Relaxed structures: P63mc CdS(11-20) on I-42d SiO2(001)

1 cell of CdS(11-20) on 2 of SiO2(001), with [1-100] along [110]; the film is strained by +2.2% and −3.9% in the plane and +1.2% along its normal. The learned potential PET-MAD placed the film on the substrate, for up to three pairs of terminations. DFT then relaxed up to 6 Å on each side of the interface, with the rest of the substrate held and the rest of the film rigid, and the same atoms of each slab alone.

The interface (18 Cd, 40 O, 18 S and 20 Si atoms), relaxed in r2SCAN+rVV10:
96
Lattice="4.8856 4.8856 0 -4.8856 4.8856 0 0 0 50.4" pbc="T T F"
O -2.706 3.161 7.476
O 2.179 3.161 7.476
Si -2.2 4.274 8.363
Si 2.685 4.274 8.363
O -0.682 4.529 8.778
O 4.204 4.529 8.778
O -3.099 5.303 9.223
O 1.787 5.303 9.223
Si -4.553 5.085 9.902
Si 0.332 5.085 9.902
O -0.258 1.563 10.517
O -0.257 6.449 10.517
O 0.553 3.999 11.077
O 0.553 8.884 11.077
Si 0.057 2.606 11.71
Si 0.057 7.491 11.71
O 1.199 1.95 12.641
O -1.257 2.931 12.578
O 1.199 6.835 12.641
O -1.257 7.817 12.578
Si -2.443 2.443 13.544
Si 2.443 2.443 13.544
O -2.97 3.664 14.456
O 1.916 3.664 14.456
O -1.916 6.107 14.456
O 2.97 6.107 14.456
Si -2.443 4.886 15.368
Si 2.443 4.886 15.368
O -1.221 4.358 16.28
O 3.664 4.359 16.28
O -3.664 5.413 16.28
O 1.221 5.413 16.28
Si 0 0 17.193
Si 0 4.886 17.193
O -0.527 1.221 18.105
O 0.527 3.664 18.105
O -0.527 6.107 18.105
O 0.527 8.55 18.105
Si 0 2.443 19.017
Si 0 7.329 19.017
O -1.234 2.981 19.902
O 1.222 6.784 19.925
O -1.215 7.852 19.937
O 1.213 1.952 19.959
Si -2.471 2.515 20.819
Si 2.415 2.547 20.859
O -3.047 3.827 21.573
O 1.913 3.866 21.644
O -2.015 6.285 21.895
O 2.937 6.296 21.874
Si -2.398 4.892 22.597
Si 2.482 4.973 22.677
O -1.042 4.238 23.181
O 3.768 4.351 23.434
O 1.294 5.42 23.708
O -3.486 5.17 23.775
Si 0.183 4.333 24.249
O 0.929 2.989 24.523
Si 0.125 9.27 24.47
O 0.591 7.885 25.061
Cd -2.358 2.555 25.883
Cd -2.862 6.684 25.854
S -0.98 4.881 26.034
S -0.485 0.749 26.142
S 2.179 2.979 28.105
Cd 0.511 4.879 28.145
Cd -0.395 8.873 28.111
S 1.489 7.201 28.207
S -0.223 0.544 30.215
S -0.946 4.727 30.213
Cd -2.804 6.462 30.225
Cd -1.938 2.404 30.26
S 2.234 3.008 32.318
Cd 0.459 4.826 32.317
S 1.488 7.144 32.318
Cd -0.34 8.914 32.318
S -0.209 0.565 34.418
Cd -1.984 2.383 34.418
S -0.955 4.701 34.418
Cd -2.783 6.471 34.419
S 2.234 3.008 36.519
Cd 0.459 4.826 36.518
S 1.488 7.144 36.519
Cd -0.34 8.914 36.519
S -0.208 0.525 38.64
Cd -1.943 2.39 38.571
S -0.915 4.704 38.643
Cd -2.78 6.439 38.574
S 2.22 2.952 40.69
S 1.545 7.166 40.689
Cd 0.496 4.866 40.784
Cd -0.368 8.893 40.786
Cd -1.433 2.418 42.327
Cd -2.803 5.932 42.336
S -0.209 0.401 42.941
S -0.783 4.706 42.939

The strained slab of P63mc CdS(11-20) alone (18 Cd and 18 S atoms), relaxed in r2SCAN+rVV10:
36
Lattice="4.8856 4.8856 0 -4.8856 4.8856 0 0 0 30.24" pbc="T T F"
S -0.202 0.397 6.599
S -0.779 4.705 6.6
Cd -1.43 2.416 7.208
Cd -2.799 5.933 7.203
S 2.227 2.952 8.849
Cd 0.498 4.864 8.753
S 1.55 7.163 8.849
Cd -0.361 8.89 8.752
S -0.199 0.52 10.901
S -0.909 4.7 10.897
Cd -1.935 2.384 10.963
Cd -2.772 6.438 10.96
S 2.245 3.002 13.019
Cd 0.47 4.82 13.018
S 1.499 7.138 13.019
Cd -0.329 8.908 13.019
S -0.197 0.559 15.119
Cd -1.973 2.377 15.118
S -0.944 4.695 15.119
Cd -2.771 6.465 15.12
S 2.245 3.002 17.22
Cd 0.47 4.82 17.219
S 1.499 7.138 17.22
Cd -0.329 8.908 17.22
S -0.197 0.519 19.341
Cd -1.932 2.384 19.272
S -0.903 4.699 19.344
Cd -2.769 6.433 19.275
S 2.232 2.946 21.391
S 1.556 7.16 21.39
Cd 0.507 4.86 21.485
Cd -0.357 8.887 21.487
Cd -1.422 2.412 23.028
Cd -2.792 5.926 23.036
S -0.198 0.395 23.641
S -0.772 4.7 23.64
